Relaxed crystal structures

NiSnSb2S6 (P-31m), relaxed in r2SCAN+rVV10:
{"group": "P-31m", "cell": {"a": 6.473, "c": 6.069}, "sites": [["Ni", "1a", 0, 0, 0], ["Sn", "1b", 0, 0, 0.5], ["Sb", "2d", "1/3", "2/3", 0.5], ["S", "6k", 0.3094, 0, 0.2368]]}

NiSnSb2S6 (P21/c), relaxed in r2SCAN+rVV10:
{"group": "P2_1/c", "cell": {"a": 7.4, "b": 13.018, "c": 8.895, "beta": 89.8}, "sites": [["Ni", "4e", 0.1215, 0.0457, 0.1599], ["Sn", "4e", 0.6322, 0.0467, 0.1535], ["Sb", "4e", 0.3635, 0.1427, 0.4857], ["Sb", "4e", 0.8743, 0.1784, 0.4753], ["S", "4e", 0.3613, 0.113, 1.0053], ["S", "4e", 0.8907, 0.107, 0.9916], ["S", "4e", 0.3714, 0.9824, 0.3314], ["S", "4e", 0.8769, 0.9915, 0.3401], ["S", "4e", 0.1279, 0.2039, 0.2947], ["S", "4e", 0.617, 0.2178, 0.3019]]}

NiSnSb2S6 (R3), relaxed in r2SCAN+rVV10:
{"group": "R3", "cell": {"a": 6.317, "c": 19.908}, "sites": [["Ni", "3a", 0, 0, 0.3333], ["Sn", "3a", 0, 0, 0.6663], ["Sb", "3a", 0, 0, 0.121], ["Sb", "3a", 0, 0, 0.8777], ["S", "9b", 0.3555, 0.9813, 0.0722], ["S", "9b", 0.6287, 0.9806, 0.928]]}

NiSnSb2S6 (P-3m1), relaxed in r2SCAN+rVV10:
{"group": "P-3m1", "cell": {"a": 3.73, "c": 18.025}, "sites": [["Ni", "1a", 0, 0, 0], ["Sn", "1b", 0, 0, 0.5], ["S", "2d", "1/3", "2/3", 0.0675], ["Sb", "2d", "2/3", "1/3", 0.1715], ["S", "2c", 0, 0, 0.2538], ["S", "2d", "1/3", "2/3", 0.42]]}

NiSnSb2S6 (P21/c), relaxed in r2SCAN+rVV10:
{"group": "P2_1/c", "cell": {"a": 7.41, "b": 11.079, "c": 11.204, "beta": 109.3}, "sites": [["Ni", "4e", 0.4463, 0.4826, 0.641], ["Sn", "4e", 0.9423, 0.4804, 0.6429], ["Sb", "4e", 0.1542, 0.2009, 0.537], ["Sb", "4e", 0.6391, 0.1924, 0.542], ["S", "4e", 0.4442, 0.0688, 0.642], ["S", "4e", 0.9424, 0.0685, 0.6299], ["S", "4e", 0.2422, 0.3473, 0.7162], ["S", "4e", 0.7199, 0.3461, 0.7168], ["S", "4e", 0.3525, 0.3873, 0.4408], ["S", "4e", 0.8302, 0.3812, 0.4271]]}

NiSnSb2S6 (P21/c), no spin, relaxed in r2SCAN+rVV10:
{"group": "P2_1/c", "cell": {"a": 7.414, "b": 11.325, "c": 10.892, "beta": 107.17}, "sites": [["Ni", "4e", 0.4423, 0.4833, 0.6392], ["Sn", "4e", 0.9383, 0.4769, 0.6465], ["Sb", "4e", 0.1543, 0.2147, 0.5315], ["Sb", "4e", 0.6511, 0.1885, 0.5652], ["S", "4e", 0.4588, 0.0644, 0.6634], ["S", "4e", 0.9544, 0.0751, 0.6252], ["S", "4e", 0.2569, 0.3612, 0.7131], ["S", "4e", 0.754, 0.336, 0.7394], ["S", "4e", 0.3694, 0.4052, 0.4435], ["S", "4e", 0.8678, 0.3659, 0.4374]]}

NiSnSb2S6 (Pmn21), relaxed in r2SCAN+rVV10:
{"group": "Pmn2_1", "cell": {"a": 3.739, "b": 8.863, "c": 13.05}, "sites": [["Ni", "2a", 0, 0.9091, 0.046], ["Sn", "2a", 0.5, 0.609, 0.9535], ["Sb", "2a", 0.5, 0.2214, 0.1571], ["Sb", "2a", 0, 0.2606, 0.855], ["S", "2a", 0.5, 0.7633, 0.1094], ["S", "2a", 0.5, 0.0897, 0.985], ["S", "2a", 0, 0.0412, 0.2017], ["S", "2a", 0, 0.776, 0.8883], ["S", "2a", 0, 0.4176, 0.0175], ["S", "2a", 0.5, 0.4458, 0.7919]]}

NiSnSb2S6 (P21/c), relaxed in r2SCAN+rVV10:
{"group": "P2_1/c", "cell": {"a": 7.399, "b": 8.914, "c": 13.537, "beta": 105.95}, "sites": [["Ni", "4e", 0.1451, 0.1592, 0.0466], ["Sn", "4e", 0.655, 0.1539, 0.0452], ["Sb", "4e", 0.4355, 0.484, 0.1426], ["Sb", "4e", 0.9631, 0.4745, 0.1785], ["S", "4e", 0.4203, 0.0058, 0.1136], ["S", "4e", 0.9418, 0.9916, 0.1064], ["S", "4e", 0.3614, 0.3307, 0.9819], ["S", "4e", 0.873, 0.3405, 0.9914], ["S", "4e", 0.2301, 0.2951, 0.205], ["S", "4e", 0.7252, 0.3003, 0.2167]]}

NiSnSb2S6 (C2/m), relaxed in r2SCAN+rVV10:
{"group": "C2/m", "cell": {"a": 11.9, "b": 3.698, "c": 9.419, "beta": 89.33}, "sites": [["Ni", "2a", 0, 0, 0], ["Sn", "2c", 0, 0, 0.5], ["Sb", "4i", 0.2773, 0, 0.2021], ["S", "4i", 0.9281, 0, 0.2315], ["S", "4i", 0.633, 0, 0.045], ["S", "4i", 0.6388, 0, 0.4459]]}

NiSnSb2S6 (Pnnm), relaxed in r2SCAN+rVV10:
{"group": "Pnnm", "cell": {"a": 12.107, "b": 9.546, "c": 3.717}, "sites": [["Ni", "2a", 0, 0, 0], ["Sn", "2c", 0, 0.5, 0], ["Sb", "4g", 0.2924, 0.3037, 0], ["S", "4g", 0.938, 0.2358, 0], ["S", "4g", 0.3707, 0.5405, 0], ["S", "4g", 0.3598, 0.9567, 0]]}

NiSnSb2S6 (P21/c), relaxed in r2SCAN+rVV10:
{"group": "P2_1/c", "cell": {"a": 7.403, "b": 9.373, "c": 12.609, "beta": 106.75}, "sites": [["Ni", "2a", 0, 0, 0], ["Sn", "2b", 0.5, 0, 0], ["Sn", "2c", 0, 0.5, 0], ["Ni", "2d", 0.5, 0.5, 0], ["Sb", "4e", 0.1202, 0.315, 0.2686], ["Sb", "4e", 0.6392, 0.2543, 0.2972], ["S", "4e", 0.9709, 0.235, 0.9303], ["S", "4e", 0.4551, 0.2627, 0.935], ["S", "4e", 0.3138, 0.0337, 0.136], ["S", "4e", 0.8287, 0.0519, 0.1364], ["S", "4e", 0.3248, 0.4654, 0.1343], ["S", "4e", 0.8196, 0.4419, 0.1353]]}

NiSnSb2S6 (P21), relaxed in r2SCAN+rVV10:
{"group": "P2_1", "cell": {"a": 7.403, "b": 13.012, "c": 9.638, "beta": 112.21}, "sites": [["Ni", "2a", 0.0722, 0.0457, 0.9044], ["Sn", "2a", 0.5847, 0.0467, 0.9028], ["Sb", "2a", 0.4806, 0.1525, 0.2266], ["Sb", "2a", 0.9938, 0.1621, 0.2288], ["S", "2a", 0.2423, 0.1135, 0.7559], ["S", "2a", 0.7574, 0.1081, 0.7399], ["S", "2a", 0.4153, 0.9839, 0.0842], ["S", "2a", 0.923, 0.9893, 0.0845], ["S", "2a", 0.1474, 0.2034, 0.0429], ["S", "2a", 0.6496, 0.2169, 0.0536], ["Ni", "2a", 0.671, 0.9541, 0.5896], ["Sn", "2a", 0.1708, 0.9538, 0.5981], ["Sb", "2a", 0.2653, 0.8271, 0.2769], ["Sb", "2a", 0.7528, 0.8541, 0.266], ["S", "2a", 0.513, 0.8861, 0.7459], ["S", "2a", 0.9884, 0.8935, 0.7548], ["S", "2a", 0.3339, 0.0094, 0.4136], ["S", "2a", 0.8248, 0.0163, 0.4169], ["S", "2a", 0.6064, 0.7947, 0.4538], ["S", "2a", 0.0927, 0.7833, 0.4497]]}

NiSnSb2S6 (P-1), relaxed in r2SCAN+rVV10:
{"group": "P-1", "cell": {"a": 6.722, "b": 6.817, "c": 11.433, "alpha": 76.32, "beta": 76.74, "gamma": 63.65}, "sites": [["Ni", "2i", 0.0218, 0.2779, 0.4288], ["Sn", "2i", 0.4839, 0.2283, 0.5712], ["Sb", "2i", 0.0277, 0.765, 0.1744], ["Sb", "2i", 0.4745, 0.7193, 0.8327], ["S", "2i", 0.1728, 0.4808, 0.7156], ["S", "2i", 0.2214, 0.0352, 0.5733], ["S", "2i", 0.2339, 0.4881, 0.0325], ["S", "2i", 0.2605, 0.5691, 0.429], ["S", "2i", 0.2685, 0.0892, 0.286], ["S", "2i", 0.2794, 0.0284, 0.9499]]}
